Relaxed crystal structures

Ag3ZnO2 (P63/mmc), relaxed in r2SCAN:
{"group": "P6_3/mmc", "cell": {"a": 2.997, "c": 20.226}, "sites": [["Ag", "2a", 0, 0, 0], ["Ag", "4f", "1/3", "2/3", 0.1108], ["Zn", "2b", 0, 0, 0.25], ["O", "4f", "1/3", "2/3", 0.6891]]}

Ag3ZnO2 (P-4m2), relaxed in r2SCAN:
{"group": "P-4m2", "cell": {"a": 3.221, "c": 8.447}, "sites": [["Zn", "1a", 0, 0, 0], ["O", "2g", 0, 0.5, 0.1305], ["Ag", "2f", 0.5, 0.5, 0.3076], ["Ag", "1d", 0, 0, 0.5]]}

Ag3ZnO2 (P31m), relaxed in r2SCAN:
{"group": "P31m", "cell": {"a": 5.464, "c": 40.134}, "sites": [["O", "3c", 0.6643, 0, 0], ["Zn", "3c", 0.3316, 0, 0.0166], ["O", "3c", 0.3311, 0, 0.066], ["Zn", "1a", 0, 0, 0.084], ["Zn", "2b", "1/3", "2/3", 0.0825], ["O", "1a", 0, 0, 0.1336], ["O", "2b", "1/3", "2/3", 0.1318], ["Zn", "3c", 0.3394, 0, 0.1494], ["O", "3c", 0.3397, 0, 0.1988], ["Zn", "1a", 0, 0, 0.208], ["Zn", "2b", "1/3", "2/3", 0.2192], ["O", "2b", "1/3", "2/3", 0.2659], ["Ag", "3c", 0.2989, 0, 0.2926], ["Ag", "3c", 0.6912, 0, 0.3464], ["O", "2b", "1/3", "2/3", 0.3799], ["Ag", "3c", 0.3062, 0, 0.4124], ["Ag", "3c", 0.6928, 0, 0.4663], ["O", "2b", "1/3", "2/3", 0.4993], ["Ag", "3c", 0.3071, 0, 0.5322], ["Ag", "3c", 0.6931, 0, 0.586], ["O", "2b", "1/3", "2/3", 0.6188], ["Ag", "3c", 0.3079, 0, 0.652], ["Ag", "3c", 0.6928, 0, 0.7058], ["O", "2b", "1/3", "2/3", 0.7385], ["Ag", "3c", 0.3089, 0, 0.7719], ["Ag", "3c", 0.6912, 0, 0.8256], ["O", "2b", "1/3", "2/3", 0.8591], ["Ag", "3c", 0.3087, 0, 0.8919], ["Ag", "3c", 0.6804, 0, 0.9456]]}

Ag3O (P-3m1), relaxed in r2SCAN:
{"group": "P-3m1", "cell": {"a": 3.026, "c": 7.531}, "sites": [["O", "1a", 0, 0, 0], ["Ag", "2d", "1/3", "2/3", 0.2017], ["Ag", "1b", 0, 0, 0.5]]}

Ag3O (R-3), relaxed in r2SCAN:
{"group": "R-3", "cell": {"a": 5.261, "c": 15.293}, "sites": [["O", "6c", 0, 0, 0.1612], ["Ag", "18f", 0.3374, 0.3493, 0.0722]]}

Ag3ZnO2 (Pc), relaxed in r2SCAN:
{"group": "Pc", "cell": {"a": 5.038, "b": 37.916, "c": 5.382, "beta": 90.36}, "sites": [["Ag", "2a", 0, 0.0224, 0], ["Ag", "2a", 0.0004, 0.0972, 0.9999], ["Ag", "2a", 0.0005, 0.1421, 0.4991], ["Ag", "2a", 0.0012, 0.0598, 0.5324], ["Ag", "2a", 0.0014, 0.1797, 0.0306], ["Ag", "2a", 0.0163, 0.3032, 0.5486], ["Ag", "2a", 0.5419, 0.2969, 0.1414], ["Ag", "2a", 0.5536, 0.338, 0.6929], ["Ag", "2a", 0.5568, 0.2171, 0.1893], ["Ag", "2a", 0.5598, 0.0598, 0.1557], ["Ag", "2a", 0.5602, 0.1794, 0.6541], ["Ag", "2a", 0.5609, 0.0224, 0.6882], ["Ag", "2a", 0.5612, 0.0972, 0.6882], ["Ag", "2a", 0.5612, 0.1421, 0.1874], ["Ag", "2a", 0.565, 0.2629, 0.6744], ["Ag", "2a", 0.9915, 0.3322, 0.0386], ["Ag", "2a", 0.9957, 0.26, 0.9924], ["Ag", "2a", 0.9991, 0.2167, 0.4994], ["Zn", "2a", 0.4328, 0.3854, 0.1868], ["Zn", "2a", 0.4327, 0.4328, 0.667], ["Zn", "2a", 0.4343, 0.4769, 0.1648], ["Zn", "2a", 0.9362, 0.4322, 0.3112], ["Zn", "2a", 0.9362, 0.4791, 0.8145], ["Zn", "2a", 0.9551, 0.3953, 0.8336], ["O", "2a", 0.2653, 0.2596, 0.3495], ["O", "2a", 0.2805, 0.0998, 0.3442], ["O", "2a", 0.2806, 0.0198, 0.344], ["O", "2a", 0.2806, 0.1394, 0.8443], ["O", "2a", 0.2881, 0.2194, 0.8419], ["O", "2a", 0.3159, 0.3409, 0.3272], ["O", "2a", 0.3257, 0.4324, 0.3166], ["O", "2a", 0.326, 0.478, 0.8133], ["O", "2a", 0.3296, 0.3883, 0.824], ["O", "2a", 0.8181, 0.3888, 0.1594], ["O", "2a", 0.8224, 0.4347, 0.6569], ["O", "2a", 0.8249, 0.4771, 0.1611]]}

Ag3ZnO2 (P-3m1), relaxed in r2SCAN:
{"group": "P-3m1", "cell": {"a": 3.023, "c": 9.948}, "sites": [["Zn", "1a", 0, 0, 0], ["O", "2d", "1/3", "2/3", 0.1154], ["Ag", "2d", "1/3", "2/3", 0.7237], ["Ag", "1b", 0, 0, 0.5]]}

Ag3ZnO2 (P21/m), relaxed in r2SCAN:
{"group": "P2_1/m", "cell": {"a": 7.251, "b": 3.17, "c": 7.839, "beta": 101.78}, "sites": [["Zn", "2e", 0.1583, 0.25, 0.0883], ["O", "2e", 0.8727, 0.25, 0.0727], ["O", "2e", 0.371, 0.25, 0.2713], ["Ag", "2e", 0.6074, 0.25, 0.1595], ["Ag", "2e", 0.6936, 0.25, 0.5383], ["Ag", "2e", 0.0887, 0.25, 0.6421]]}

Ag3ZnO2 (P31m), relaxed in r2SCAN:
{"group": "P31m", "cell": {"a": 5.421, "c": 40.106}, "sites": [["O", "3c", 0.3352, 0, 0], ["Zn", "3c", 0.6675, 0, 0.018], ["O", "3c", 0.6674, 0, 0.0667], ["Zn", "3c", 0.3341, 0, 0.0852], ["O", "3c", 0.3364, 0, 0.1337], ["Zn", "3c", 0.6704, 0, 0.1524], ["O", "3c", 0.6851, 0, 0.2007], ["Zn", "3c", 0.3542, 0, 0.2202], ["O", "2b", "1/3", "2/3", 0.2541], ["Ag", "3c", 0.6904, 0, 0.2869], ["Ag", "3c", 0.3088, 0, 0.3407], ["O", "2b", "1/3", "2/3", 0.3745], ["Ag", "3c", 0.6925, 0, 0.4076], ["Ag", "3c", 0.3082, 0, 0.4618], ["O", "2b", "1/3", "2/3", 0.4953], ["Ag", "3c", 0.6918, 0, 0.5287], ["Ag", "3c", 0.308, 0, 0.5828], ["O", "2b", "1/3", "2/3", 0.6162], ["Ag", "3c", 0.6911, 0, 0.6498], ["Ag", "3c", 0.3085, 0, 0.7039], ["O", "2b", "1/3", "2/3", 0.7373], ["Ag", "3c", 0.6907, 0, 0.771], ["Ag", "3c", 0.3101, 0, 0.825], ["O", "2b", "1/3", "2/3", 0.8591], ["Ag", "3c", 0.6927, 0, 0.8921], ["Ag", "3c", 0.3192, 0, 0.9462]]}

Ag3ZnO2 (P31m), relaxed in r2SCAN:
{"group": "P31m", "cell": {"a": 5.405, "c": 39.967}, "sites": [["O", "1a", 0, 0, 0.001], ["O", "2b", "1/3", "2/3", -0.0016], ["Zn", "3c", 0.6652, 0, 0.0199], ["O", "3c", 0.6655, 0, 0.0682], ["Zn", "3c", 0.3328, 0, 0.0877], ["O", "3c", 0.336, 0, 0.1358], ["Zn", "3c", 0.6701, 0, 0.1554], ["O", "3c", 0.6848, 0, 0.2034], ["Zn", "3c", 0.3542, 0, 0.2236], ["O", "2b", "1/3", "2/3", 0.2573], ["Ag", "3c", 0.6898, 0, 0.2906], ["Ag", "3c", 0.309, 0, 0.3448], ["O", "2b", "1/3", "2/3", 0.3789], ["Ag", "3c", 0.692, 0, 0.4123], ["Ag", "3c", 0.3086, 0, 0.4667], ["O", "2b", "1/3", "2/3", 0.5005], ["Ag", "3c", 0.6914, 0, 0.5342], ["Ag", "3c", 0.3085, 0, 0.5886], ["O", "2b", "1/3", "2/3", 0.6223], ["Ag", "3c", 0.691, 0, 0.6562], ["Ag", "3c", 0.3089, 0, 0.7106], ["O", "2b", "1/3", "2/3", 0.7443], ["Ag", "3c", 0.6909, 0, 0.7782], ["Ag", "3c", 0.3096, 0, 0.8325], ["O", "2b", "1/3", "2/3", 0.8667], ["Ag", "3c", 0.6906, 0, 0.9003], ["Ag", "3c", 0.3283, 0, 0.9544]]}

Ag3ZnO2 (P31m), relaxed in r2SCAN:
{"group": "P31m", "cell": {"a": 5.389, "c": 20.28}, "sites": [["O", "3c", 0.3383, 0, 0], ["Zn", "3c", 0.6709, 0, 0.0373], ["O", "3c", 0.6849, 0, 0.1324], ["Zn", "3c", 0.354, 0, 0.1719], ["O", "2b", "1/3", "2/3", 0.2386], ["Ag", "3c", 0.6892, 0, 0.3048], ["Ag", "3c", 0.3096, 0, 0.4116], ["O", "2b", "1/3", "2/3", 0.4793], ["Ag", "3c", 0.6913, 0, 0.5455], ["Ag", "3c", 0.3104, 0, 0.6529], ["O", "2b", "1/3", "2/3", 0.7213], ["Ag", "3c", 0.693, 0, 0.7867], ["Ag", "3c", 0.3196, 0, 0.8944]]}

Ag3ZnO2 (Pmm2), relaxed in r2SCAN:
{"group": "Pmm2", "cell": {"a": 3.179, "b": 3.248, "c": 33.879}, "sites": [["Ag", "1a", 0, 0, 0], ["Ag", "1a", 0, 0, 0.0982], ["Ag", "1a", 0, 0, 0.1981], ["Ag", "1a", 0, 0, 0.2982], ["Ag", "1a", 0, 0, 0.3965], ["Ag", "1a", 0, 0, 0.564], ["Ag", "1d", 0.5, 0.5, 0.0491], ["Ag", "1d", 0.5, 0.5, 0.1483], ["Ag", "1d", 0.5, 0.5, 0.248], ["Ag", "1d", 0.5, 0.5, 0.3471], ["Ag", "1d", 0.5, 0.5, 0.4815], ["Ag", "1d", 0.5, 0.5, 0.9152], ["Zn", "1a", 0, 0, 0.7062], ["Zn", "1a", 0, 0, 0.841], ["Zn", "1d", 0.5, 0.5, 0.6388], ["Zn", "1d", 0.5, 0.5, 0.7736], ["O", "1b", 0, 0.5, 0.4424], ["O", "1b", 0, 0.5, 0.5224], ["O", "1b", 0, 0.5, 0.605], ["O", "1b", 0, 0.5, 0.7394], ["O", "1b", 0, 0.5, 0.8733], ["O", "1b", 0, 0.5, 0.9546], ["O", "1c", 0.5, 0, 0.672], ["O", "1c", 0.5, 0, 0.8067]]}

Ag3ZnO2 (Pmm2), relaxed in r2SCAN:
{"group": "Pmm2", "cell": {"a": 3.193, "b": 3.225, "c": 101.833}, "sites": [["Ag", "1a", 0, 0, 0], ["Ag", "1d", 0.5, 0.5, 0.0165], ["Ag", "1a", 0, 0, 0.0329], ["Ag", "1d", 0.5, 0.5, 0.0497], ["Ag", "1a", 0, 0, 0.0664], ["Ag", "1d", 0.5, 0.5, 0.0831], ["Ag", "1a", 0, 0, 0.0998], ["Ag", "1d", 0.5, 0.5, 0.1164], ["Ag", "1a", 0, 0, 0.1331], ["Ag", "1d", 0.5, 0.5, 0.1498], ["Ag", "1a", 0, 0, 0.1664], ["Ag", "1d", 0.5, 0.5, 0.1831], ["Ag", "1a", 0, 0, 0.1997], ["Ag", "1d", 0.5, 0.5, 0.2163], ["Ag", "1a", 0, 0, 0.233], ["Ag", "1d", 0.5, 0.5, 0.2496], ["Ag", "1a", 0, 0, 0.2663], ["Ag", "1d", 0.5, 0.5, 0.283], ["Ag", "1a", 0, 0, 0.2996], ["Ag", "1d", 0.5, 0.5, 0.3163], ["Ag", "1a", 0, 0, 0.333], ["Ag", "1d", 0.5, 0.5, 0.3497], ["Ag", "1a", 0, 0, 0.3665], ["Ag", "1d", 0.5, 0.5, 0.3829], ["Ag", "1a", 0, 0, 0.3995], ["O", "1b", 0, 0.5, 0.4148], ["Ag", "1d", 0.5, 0.5, 0.4277], ["O", "1b", 0, 0.5, 0.4413], ["Ag", "1a", 0, 0, 0.4551], ["O", "1b", 0, 0.5, 0.4688], ["Ag", "1d", 0.5, 0.5, 0.4826], ["O", "1b", 0, 0.5, 0.4964], ["Ag", "1a", 0, 0, 0.5101], ["O", "1b", 0, 0.5, 0.5237], ["Ag", "1d", 0.5, 0.5, 0.5376], ["O", "1b", 0, 0.5, 0.5513], ["Ag", "1a", 0, 0, 0.565], ["O", "1b", 0, 0.5, 0.5788], ["Ag", "1d", 0.5, 0.5, 0.5925], ["O", "1b", 0, 0.5, 0.6062], ["Ag", "1a", 0, 0, 0.62], ["O", "1b", 0, 0.5, 0.6337], ["Ag", "1d", 0.5, 0.5, 0.6474], ["O", "1b", 0, 0.5, 0.6612], ["Ag", "1a", 0, 0, 0.675], ["O", "1b", 0, 0.5, 0.6887], ["Zn", "1d", 0.5, 0.5, 0.6999], ["O", "1c", 0.5, 0, 0.711], ["Zn", "1a", 0, 0, 0.7224], ["O", "1b", 0, 0.5, 0.7335], ["Zn", "1d", 0.5, 0.5, 0.7448], ["O", "1c", 0.5, 0, 0.756], ["Zn", "1a", 0, 0, 0.7673], ["O", "1b", 0, 0.5, 0.7784], ["Zn", "1d", 0.5, 0.5, 0.7897], ["O", "1c", 0.5, 0, 0.8009], ["Zn", "1a", 0, 0, 0.8122], ["O", "1b", 0, 0.5, 0.8233], ["Zn", "1d", 0.5, 0.5, 0.8347], ["O", "1c", 0.5, 0, 0.8458], ["Zn", "1a", 0, 0, 0.8571], ["O", "1b", 0, 0.5, 0.8683], ["Zn", "1d", 0.5, 0.5, 0.8796], ["O", "1c", 0.5, 0, 0.8907], ["Zn", "1a", 0, 0, 0.9021], ["O", "1b", 0, 0.5, 0.9132], ["Zn", "1d", 0.5, 0.5, 0.9245], ["O", "1c", 0.5, 0, 0.9356], ["Zn", "1a", 0, 0, 0.947], ["O", "1b", 0, 0.5, 0.9579], ["Ag", "1d", 0.5, 0.5, 0.9717], ["O", "1b", 0, 0.5, 0.9848]]}
